Relaxed point defects in BiNb3O16Na9K3 (R3m)

Each is one defect in a periodic cell, named by the atoms that it adds and removes. Nearby atoms may have rearranged, and its site needn't be the most stable one. Unless it was free, the lattice is the bulk crystal's, which may come from another functional.

One O vacancy (Bi4K12Na36Nb12O63), relaxed in r2SCAN:
127
Lattice="6.7818 11.7464 0 -13.5635 0 0 27.1271 15.6618 11.1406" pbc="T T T"
O -12.042 0.877 0.444
O 1.514 6.957 0.421
O -6.781 9.99 0.444
O -1.482 6.962 0.454
O 0.011 9.549 0.454
O 0.044 3.488 0.568
O -3.842 10.049 0.618
O 3.783 9.964 0.568
O 5.509 12.481 0.752
O -8.334 1.43 0.979
O -9.729 3.802 0.994
O -3.801 3.79 1
O -8.157 6.524 0.994
O -5.405 6.503 0.979
O 1.599 13.143 1
O -6.782 3.916 1.193
Na -5.306 8.675 1.759
Na -3.384 12.004 1.759
K -3.219 5.978 1.98
K 3.214 5.976 1.961
K -0.005 11.546 1.98
Na -0.008 5.925 2.086
Nb 6.779 5.931 2.082
Na -1.594 8.751 2.124
Na 1.647 8.791 2.086
Na 5.146 8.808 2.072
Na 3.547 11.81 2.071
Na 5.109 14.516 2.071
Nb 1.773 14.638 2.08
Na 8.508 14.632 2.072
Nb 11.817 14.657 2.082
Bi 6.873 11.693 2.257
O 6.793 7.414 3.294
O 3.004 13.927 3.323
O 10.539 13.903 3.294
O 5.3 10.828 3.365
O 6.837 13.489 3.365
O 13.556 14.04 3.401
O 12.145 16.481 3.398
O 14.964 16.48 3.401
O 1.567 5.327 3.762
O -1.609 5.365 3.792
O 2.952 7.726 3.762
O 10.553 7.753 3.8
O 1.331 10.458 3.792
O 12.125 10.477 3.8
O -0.029 7.848 3.968
K 9.829 9.987 4.524
Nb 1.73 6.832 4.839
K 3.481 9.892 4.828
Na 11.954 12.742 4.82
Na 15.134 12.741 4.804
K 6.738 15.532 4.828
Na 10.247 15.788 4.822
Na 16.878 15.762 4.804
Na 11.796 18.471 4.822
Na 15.287 18.516 4.82
Nb 13.513 9.876 4.883
Bi 13.56 15.664 4.907
Nb 18.549 18.598 4.883
Na 6.548 9.687 4.987
Na 5.227 12.644 4.974
Na 8.448 12.978 4.987
O 12.058 14.801 6.018
O 15.052 14.802 6.018
O 13.557 17.396 6.018
O 13.538 11.32 6.11
O 9.753 17.862 6.071
O 17.311 17.855 6.11
O 20.324 17.964 6.179
O 18.916 20.403 6.182
O 21.731 20.402 6.179
O 8.31 9.265 6.438
O 9.695 11.663 6.438
O 17.372 11.615 6.619
O 18.972 14.387 6.619
O 6.765 11.756 6.749
O 8.163 14.463 6.65
O 11.901 20.939 6.65
Nb 8.492 10.759 7.539
K 16.775 13.808 7.515
Na 11.795 10.668 7.588
K 10.351 13.808 7.581
Na 18.714 16.655 7.626
Na 21.944 16.678 7.594
K 13.563 19.371 7.581
Na 23.655 19.643 7.594
Na 17.004 19.69 7.588
Na 22.06 22.451 7.626
Na 13.569 13.761 7.683
Nb 20.346 13.818 7.721
Na 15.213 16.608 7.683
Bi 20.352 19.574 7.68
Nb 25.334 22.456 7.721
Na 12.046 16.538 7.792
O 18.857 18.719 8.797
O 21.851 18.708 8.806
O 20.344 21.295 8.797
O 16.52 21.786 8.773
O 20.33 15.247 8.95
O 24.088 21.755 8.95
O 27.111 21.869 8.946
O 28.525 24.319 8.946
O 25.717 24.307 8.993
O 15.211 13.122 9.335
O 16.586 15.505 9.335
O 14.986 18.355 9.347
O 18.724 24.829 9.347
O 24.245 15.515 9.417
O 25.813 18.231 9.417
O 13.618 15.63 9.506
K 17.15 17.718 10.295
K 23.613 17.691 10.342
Na 15.17 20.585 10.333
K 20.358 23.274 10.295
Na 16.885 23.555 10.333
Nb 15.3 14.659 10.402
Na 20.372 17.657 10.433
Na 22.022 20.514 10.433
Na 25.554 20.516 10.421
Na 23.805 23.604 10.391
Na 25.37 26.313 10.391
Na 28.918 26.343 10.421
Nb 27.246 17.687 10.501
Na 18.799 20.47 10.483
Bi 27.137 23.487 10.468
Nb 32.214 26.293 10.501
